Relaxed point defects in La2ZnO4 (Pnma)

Each is one defect in a periodic cell, named by the atoms that it adds and removes. Nearby atoms may have rearranged, and its site needn't be the most stable one. Unless it was free, the lattice is the bulk crystal's, which may come from another functional.

One interstitial Si atom (La24O48SiZn12), relaxed in r2SCAN with the lattice free:
85
Lattice="-0.0137 -0.0288 11.0251 11.3727 -0.0241 -0.014 11.335 11.5333 10.9817" pbc="T T T"
O 5.807 0.925 1.145
La 1.047 0.878 2.254
O 8.132 2.843 2.849
La 6.761 0.918 3.358
O 5.277 2.865 3.554
Zn 3.513 2.813 4.203
O 11.555 0.873 4.372
La 10.035 2.845 4.488
O 8.525 0.904 5.112
O 8.547 4.781 5.09
O 2.825 2.768 5.914
La 1.278 0.919 6.492
La 12.645 4.781 6.523
O 11.15 6.738 6.598
O 11.187 2.796 6.693
Zn 7.841 0.907 6.823
Zn 7.774 4.772 6.759
O 6.024 4.726 7.427
O 6.071 0.893 7.489
La 4.558 2.843 7.7
La 15.87 6.65 7.689
O 14.533 4.682 8.188
O 8.832 4.767 8.337
O 8.844 8.685 8.323
O 3.124 0.832 8.379
O 8.933 0.936 8.381
La 10.211 2.958 8.829
O 11.723 4.934 8.848
La 10.289 6.768 8.824
O 11.749 8.644 9.03
O 12.061 0.741 9.237
Si 2.231 0.16 9.604
Zn 13.544 9.294 9.66
Zn 13.397 4.592 9.757
O 16.892 6.67 9.834
O 5.509 2.835 9.859
La 6.983 0.899 9.995
La 6.972 4.787 9.998
La 18.349 8.591 9.959
Zn 12.661 2.394 10.551
O 8.512 2.863 10.622
O 8.499 6.715 10.572
O 19.858 10.546 10.572
O 2.64 0.901 11.053
O 14.295 4.863 11.422
O 14.227 8.565 11.38
La 4.42 2.893 12.021
La 15.692 6.698 11.988
La 15.742 10.46 11.957
O 17.237 8.643 12.15
O 5.87 4.742 12.183
Zn 9.216 2.814 12.318
Zn 9.2 6.673 12.271
Zn 20.547 10.52 12.275
O 10.976 6.628 12.893
O 10.941 10.516 12.938
O 10.904 2.746 13.145
La 12.46 4.707 13.121
La 12.46 8.569 13.073
O 13.867 2.732 13.593
O 13.856 10.569 13.592
O 13.81 6.666 13.674
O 8.155 6.68 13.844
O 19.507 10.528 13.848
La 6.755 4.766 14.384
La 18.123 8.583 14.354
O 16.637 6.672 14.582
O 16.638 10.506 14.584
Zn 14.874 6.656 15.235
Zn 14.864 10.535 15.2
O 11.546 4.719 15.337
O 11.542 8.616 15.306
La 10.09 6.669 15.456
La 21.395 10.468 15.485
O 8.533 8.593 16.09
O 14.145 6.625 16.926
O 14.163 10.568 16.906
La 12.645 8.589 17.557
O 11.146 10.549 17.69
Zn 19.164 8.561 17.757
O 17.407 8.528 18.41
La 15.951 10.416 18.628
O 14.547 8.539 19.122
La 21.616 10.466 19.872
O 16.875 10.49 20.815
